Relaxed point defects in KLuCdTe3 (Cmcm)

Each is one defect in a periodic cell, named by the atoms that it adds and removes. Nearby atoms may have rearranged, and its site needn't be the most stable one. Unless it was free, the lattice is the bulk crystal's, which may come from another functional.

One interstitial H atom (Cd8HK8Lu8Te24, charge +1), loosely relaxed in r2SCAN+rVV10:
49
Lattice="-6.6056 7.7506 0 -11.0093 -7.7506 0 2.2019 7.7506 11.5976" pbc="T T T"
Lu -8.808 0.019 0.003
Lu -4.415 -0.024 0.003
Te -8.828 -5.691 0.501
Te -2.206 2.018 0.482
Te -6.601 2.053 0.521
Te -11.017 2.063 0.566
K -11.044 -3.917 2.699
K -4.386 3.807 2.807
Te -8.758 -1.184 2.901
Te -4.382 -1.196 2.895
Te -13.266 -1.15 2.908
Cd -11.002 0.547 2.89
Cd -15.47 0.624 2.864
Cd -6.561 0.598 2.875
Cd -2.194 0.603 2.87
K -13.193 3.769 2.897
K -8.811 3.76 2.924
Te -6.619 6.557 2.892
Te -6.513 2.089 5.234
Te -2.195 2.072 5.233
Te -4.501 9.872 5.224
Te -10.999 1.853 5.342
Lu -8.568 0.044 5.752
Lu -10.955 7.736 5.791
Lu -6.66 7.739 5.793
Lu -2.446 7.826 5.766
Te -11.024 -1.892 6.226
Te -13.165 5.651 6.337
Te -8.809 5.67 6.347
Te -4.448 5.683 6.342
H -0.026 4.236 6.689
Te -8.767 1.132 8.663
K -10.978 3.908 8.745
Cd -13.172 7.106 8.71
Cd -4.445 7.139 8.714
Cd -8.809 7.159 8.702
Cd 0.005 7.186 8.742
Te -11.012 8.923 8.685
Te -6.617 8.95 8.688
Te -2.228 8.898 8.676
K -6.624 3.936 8.755
K -2.275 3.933 8.843
K -4.332 11.677 8.854
Te -6.599 13.412 11.03
Te -13.176 5.687 11.085
Te -8.8 5.722 11.077
Te -4.417 5.693 11.075
Lu -11.011 7.771 11.596
Lu -4.388 15.475 11.589

One interstitial H atom (Cd8HK8Lu8Te24, charge -1), loosely relaxed in r2SCAN+rVV10:
49
Lattice="-6.6056 7.7506 0 -11.0093 -7.7506 0 2.2019 7.7506 11.5976" pbc="T T T"
Lu -13.227 -0.023 0.007
Lu -8.82 -0.032 0.011
Lu -4.426 -0.009 0.006
Lu -0.035 0.28 0.282
Te -2.477 2.172 0.426
Te -8.62 -5.615 0.494
Te -11.003 2.014 0.545
Te -6.672 2.019 0.543
H -0.069 1.323 1.994
K -11.018 -3.957 2.759
Cd -15.564 0.585 2.832
Cd -1.998 0.698 2.815
Te -13.265 -1.195 2.904
Te -8.821 -1.197 2.931
Te -4.33 -1.141 2.907
Cd -11.049 0.545 2.908
Cd -6.593 0.543 2.904
K -8.859 3.712 2.874
K -4.401 3.715 2.933
K -13.19 3.818 2.939
Te -6.621 6.331 2.985
Te -4.443 9.748 5.228
Te -11.035 2.035 5.257
Te -6.61 2.027 5.26
Te -2.171 2.011 5.254
Lu -11.002 7.731 5.785
Lu -6.618 7.66 5.769
Lu -2.232 7.726 5.794
Lu -8.827 0.017 5.851
Te -11.015 -2.043 6.377
Te -8.846 5.646 6.366
Te -4.398 5.639 6.367
Te -13.234 5.714 6.372
Te -8.836 1.253 8.719
K -6.609 3.939 8.705
Cd -8.825 7.142 8.699
Cd -4.416 7.127 8.708
Cd -13.259 7.22 8.729
Cd 0.009 7.2 8.739
Te -10.997 8.935 8.671
Te -6.612 8.895 8.696
Te -2.247 8.918 8.654
K -11.086 3.976 8.769
K -2.162 3.962 8.78
K -4.422 11.726 8.789
Te -8.812 5.675 11.059
Te -4.409 5.673 11.073
Te -13.295 5.809 11.102
Te -6.566 13.544 11.119

One interstitial H atom (Cd8HK8Lu8Te24, charge -3), relaxed in r2SCAN+rVV10:
49
Lattice="-6.6056 7.7506 0 -11.0093 -7.7506 0 2.2019 7.7506 11.5976" pbc="T T T"
Lu -13.264 0.004 0.011
Lu -6.633 7.631 0.244
Te -2.309 1.989 0.44
Te -8.835 -5.717 0.494
Te -6.609 1.994 0.532
Te -11.024 2.038 0.588
Te -4.345 -1.268 2.758
Te -6.422 6.003 2.784
Te -8.788 -1.164 2.889
Te -13.433 -1.022 2.89
Cd -11.087 0.498 2.924
Cd -6.509 0.503 2.885
K -4.229 3.564 2.928
K -13.252 3.734 2.941
Cd -5.264 8.739 2.938
Cd -1.482 1.115 2.991
K -8.81 3.657 2.98
K -11.111 -3.604 3.105
H -8.684 7.51 4.46
Te -6.46 1.952 5.242
Te -10.97 2.002 5.276
Te -4.373 9.835 5.339
Lu -6.871 7.698 5.443
Lu -10.562 7.699 5.472
Te -2.246 2.368 5.59
Lu -2.293 7.749 5.747
Lu -8.709 -0.004 5.818
Te -11.002 -1.998 6.312
Te -13.068 5.736 6.272
Te -4.506 5.75 6.297
Te -8.772 5.504 6.499
Cd -13.132 7.156 8.648
K -4.379 11.708 8.563
Te -8.775 1.137 8.705
K -6.596 3.908 8.744
K -2.235 4.012 8.688
Cd -8.824 7.181 8.705
Cd -4.499 7.15 8.651
Cd 0.019 7.178 8.695
Te -6.637 8.948 8.732
Te -2.239 8.867 8.686
Te -10.988 8.956 8.742
K -11.023 3.885 8.753
Te -13.205 5.668 10.986
Te -4.456 5.667 11.022
Te -6.599 13.377 10.985
Te -8.83 5.71 11.099
Lu -2.212 7.667 11.589
Lu -6.624 7.769 11.563

One interstitial H atom (Cd8HK8Lu8Te24, charge -2, atomic moments summing to 0.6 μB), relaxed in r2SCAN+rVV10:
49
Lattice="-6.6056 7.7506 0 -11.0093 -7.7506 0 2.2019 7.7506 11.5976" pbc="T T T"
Lu -4.373 0.046 0.022
Lu -13.304 0.057 0.044
Te -8.623 -5.455 0.333
Lu 0.038 0.265 0.353
Te -2.417 2.222 0.395
Te -11.002 2.03 0.552
Te -6.663 2.033 0.553
H -0.008 1.281 2.119
K -11.031 -3.961 2.712
Cd -15.653 0.603 2.717
Cd -1.937 0.628 2.782
Te -13.293 -1.176 2.908
Te -8.821 -1.194 2.926
Te -4.325 -1.144 2.905
Cd -11.066 0.527 2.901
Cd -6.582 0.534 2.903
K -8.891 3.664 2.892
K -4.357 3.67 2.928
K -13.216 3.804 2.91
Te -6.638 6.159 3.077
Te -11.046 2.028 5.249
Te -2.158 1.965 5.238
Te -4.454 9.707 5.183
Te -6.607 2.02 5.257
Lu -6.608 7.591 5.726
Lu -10.995 7.732 5.793
Lu -2.252 7.716 5.779
Lu -8.827 0.019 5.865
Te -11.024 -2.041 6.379
Te -8.866 5.628 6.384
Te -4.373 5.608 6.41
Te -13.243 5.714 6.384
Te -2.242 8.94 8.638
Te -8.845 1.261 8.696
K -6.621 3.976 8.727
Cd -8.862 7.146 8.698
Cd -4.404 7.147 8.714
Cd -13.274 7.23 8.75
Cd 0.007 7.208 8.748
Te -6.623 8.882 8.683
Te -11.015 8.951 8.664
K -11.089 3.995 8.788
K -2.158 3.958 8.809
K -4.433 11.723 8.792
Te -8.845 5.734 11.086
Te -4.37 5.723 11.09
Te -13.283 5.795 11.104
Te -6.547 13.563 11.129
Lu -6.614 7.734 11.596

One interstitial H atom (Cd8HK8Lu8Te24, atomic moments summing to 0.6 μB), loosely relaxed in r2SCAN+rVV10:
49
Lattice="-6.6056 7.7506 0 -11.0093 -7.7506 0 2.2019 7.7506 11.5976" pbc="T T T"
Lu -13.208 -0.061 0.024
Lu -4.44 -0.05 0.024
Lu -8.822 -0.02 0.026
Lu -0.02 0.047 0.04
Te -8.691 -5.672 0.548
Te -2.375 2.092 0.544
Te -11.025 2.026 0.563
Te -6.638 2.03 0.567
H -11.04 -6.05 1.272
K -11.018 -3.983 2.918
Te -13.205 -1.213 2.931
Te -8.822 -1.2 2.936
Te -4.429 -1.21 2.932
Cd -15.4 0.568 2.908
Cd -11.018 0.581 2.93
Cd -6.623 0.574 2.928
Cd -2.241 0.583 2.906
K -8.816 3.787 2.91
Te -6.624 6.577 2.921
K -13.213 3.787 2.97
K -4.448 3.807 2.97
Te -11.017 2.042 5.293
Te -6.617 2.034 5.292
Te -2.213 2.037 5.277
Te -4.408 9.78 5.276
Lu -8.823 -0.005 5.836
Lu -11.022 7.737 5.832
Lu -6.618 7.738 5.805
Lu -2.204 7.736 5.833
Te -11.017 -2.059 6.374
Te -13.235 5.701 6.375
Te -8.823 5.692 6.353
Te -4.418 5.695 6.356
Te -8.827 1.202 8.734
K -6.612 3.94 8.683
K -11.037 3.959 8.717
K -2.211 3.955 8.728
Cd -8.814 7.143 8.721
Cd -4.426 7.149 8.722
Cd -13.238 7.166 8.738
Cd -0.007 7.159 8.735
Te -11.014 8.917 8.727
Te -6.621 8.926 8.716
Te -2.223 8.918 8.721
K -4.413 11.704 8.74
Te -13.225 5.696 11.092
Te -8.798 5.662 11.077
Te -4.429 5.669 11.076
Te -6.616 13.447 11.092
